Relaxed structures from a DFT study of one Mn atom on free-standing graphene with a six-atom hole (one ring) whose 6 rim atoms are replaced by N

They can include metastable forms and reference structures, such as a clean host or a free molecule. Learned potentials proposed many of the starting structures, and made any amorphous part.

A slab (C60MnN6, net moment 2 μB), relaxed in r2SCAN+rVV10:
67
Lattice="14.7285 0 0 -7.3642 12.7552 0 0 0 14" pbc="T T F"
Mn -0.389 0.69 6.997
C 3.601 0.721 7.005
C 6.125 0.695 6.995
C 8.615 0.694 6.985
C 11.126 0.714 6.984
N 2.429 1.398 7.007
C 4.878 1.396 6.996
C 7.368 1.401 6.983
C 9.862 1.394 6.979
N 12.319 1.404 6.988
N -0.011 2.791 7.006
C 2.443 2.758 7.006
C 4.897 2.814 6.989
C 7.367 2.819 6.974
C 9.836 2.818 6.974
C 12.291 2.788 6.99
C -1.196 3.505 7.003
C 1.183 3.481 7.011
C 3.663 3.514 6.999
C 6.134 3.527 6.978
C 8.604 3.526 6.97
C 11.069 3.523 6.983
C -1.222 4.93 7.013
C 1.225 4.911 7.019
C 3.679 4.939 7.001
C 6.139 4.95 6.977
C 11.057 4.946 6.99
C 8.597 4.952 6.972
C 0.003 5.646 7.024
C 2.455 5.642 7.014
C -2.45 5.653 7.007
C 4.911 5.661 6.989
C 7.368 5.662 6.973
C 9.822 5.664 6.982
C -2.454 7.079 7.017
C 0.007 7.066 7.03
C 2.466 7.072 7.018
C 4.921 7.085 6.992
C 7.369 7.09 6.98
C 9.818 7.088 6.992
C -3.686 7.796 7.008
C -1.225 7.785 7.028
C 1.237 7.784 7.028
C 3.697 7.796 7.006
C 6.147 7.81 6.986
C 8.589 7.81 6.987
C -3.697 9.22 7.014
C -1.226 9.204 7.028
C 1.241 9.203 7.024
C 3.714 9.225 7.005
C 6.206 9.245 6.99
C 8.537 9.246 6.995
C -2.464 9.918 7.022
C 0.006 9.913 7.025
C 2.477 9.919 7.012
N 7.371 9.916 6.993
C -4.916 9.983 7.005
C 4.935 9.992 6.995
N -4.912 11.327 7.006
C -2.475 11.335 7.016
C 0.005 11.33 7.013
C 2.488 11.337 7.001
N 4.937 11.344 6.991
C -3.75 12.004 7.009
C -1.236 12.035 7.009
C 1.246 12.037 7
C 3.756 12.016 6.991

A slab (C60MnN6, net moment 3 μB), relaxed in r2SCAN+rVV10:
67
Lattice="14.7285 0 0 -7.3642 12.7552 0 0 0 14" pbc="T T F"
C 3.607 0.74 7.017
C 6.122 0.707 7.016
C 8.602 0.706 7.015
C 11.109 0.725 7.014
N 2.445 1.414 7.015
C 4.88 1.407 7.014
C 7.359 1.412 7.015
C 9.841 1.405 7.017
N 12.29 1.398 7.017
C 12.292 2.747 7.021
N 0 2.825 7.017
C 2.442 2.76 7.009
C 4.892 2.824 7.006
C 7.36 2.83 7.011
C 9.832 2.823 7.018
C -1.165 3.494 7.019
C 1.167 3.496 7.009
C 3.659 3.521 7.001
C 6.129 3.539 7.003
C 8.595 3.54 7.012
C 11.068 3.518 7.021
C -1.223 4.931 7.017
C 1.218 4.93 7.002
C 3.671 4.947 6.989
C 11.053 4.945 7.02
C 6.13 4.957 6.993
C 8.592 4.96 7.007
C -2.451 5.656 7.019
C -0.002 5.65 7.007
C 2.446 5.654 6.99
C 4.901 5.663 6.984
C 7.361 5.678 6.996
C 9.821 5.671 7.013
C -2.458 7.08 7.016
C -0.002 7.079 7.003
C 2.451 7.077 6.984
C 4.905 7.088 6.979
C 7.359 7.097 6.993
C 9.811 7.102 7.011
C -3.691 7.804 7.015
C -1.231 7.79 7.01
C 1.226 7.789 6.992
C 3.684 7.793 6.979
C 6.133 7.814 6.984
C 8.58 7.834 7.002
C -3.706 9.226 7.016
C -1.234 9.215 7.011
C 1.235 9.215 6.995
C 3.699 9.22 6.984
C 6.156 9.235 6.989
C 8.538 9.265 7.004
C -2.473 9.927 7.016
C -0.003 9.922 7.006
C 2.465 9.923 6.992
C -4.929 9.984 7.013
C 4.918 9.95 6.989
N 7.344 9.955 6.999
N -4.936 11.344 7.015
C -2.49 11.346 7.018
C -0.001 11.341 7.011
C 2.492 11.348 7.002
N 4.947 11.339 6.999
C -3.769 12.02 7.018
C -1.246 12.046 7.017
C 1.242 12.049 7.01
C 3.753 12.028 7.005
Mn 6.955 12.048 7.007

A slab (C60N6), relaxed in r2SCAN+rVV10:
66
Lattice="14.7285 0 0 -7.3642 12.7552 0 0 0 14" pbc="T T F"
C 3.596 0.734 0.028
C 6.108 0.697 0.02
C 8.578 0.697 0.02
C 11.09 0.734 0.029
N 2.439 1.412 0.033
C 4.864 1.402 0.02
C 7.343 1.401 0.016
C 9.821 1.402 0.023
N 12.247 1.411 0.035
N -0.021 2.832 0.04
C 2.431 2.751 0.031
C 4.875 2.818 0.016
C 7.343 2.826 0.012
C 9.811 2.817 0.023
C 12.255 2.751 0.038
C -1.186 3.495 0.044
C 1.144 3.495 0.039
C 3.644 3.517 0.023
C 6.114 3.533 0.012
C 8.572 3.533 0.017
C 11.042 3.516 0.033
C 1.2 4.928 0.044
C 3.655 4.946 0.026
C 11.031 4.945 0.039
C 6.117 4.951 0.015
C 8.569 4.95 0.022
C -2.474 5.652 0.05
C 2.432 5.652 0.037
C 4.883 5.663 0.021
C 7.343 5.662 0.019
C 9.804 5.663 0.034
C 2.439 7.074 0.039
C 4.891 7.085 0.026
C 7.343 7.093 0.026
C 9.796 7.085 0.039
C -3.709 7.791 0.048
C 1.205 7.786 0.047
C 3.667 7.792 0.033
C 6.123 7.809 0.026
C 8.564 7.809 0.034
C -3.72 9.22 0.047
C -1.25 9.204 0.049
C 1.208 9.204 0.043
C 3.678 9.221 0.034
C 6.178 9.242 0.031
C 8.508 9.242 0.037
C -2.49 9.919 0.046
C -0.021 9.91 0.043
C 2.447 9.92 0.037
N 7.343 9.905 0.035
C -4.933 9.985 0.04
C 4.891 9.986 0.032
N -4.925 11.325 0.036
C -2.5 11.334 0.037
C -0.022 11.335 0.034
C 2.457 11.335 0.031
N 4.882 11.326 0.031
C -3.769 12.003 0.034
C -1.257 12.039 0.03
C 1.214 12.039 0.028
C 3.726 12.003 0.03
C -1.242 4.927 0.05
C -0.021 5.644 0.051
C -2.482 7.073 0.053
C -0.021 7.075 0.053
C -1.248 7.786 0.054
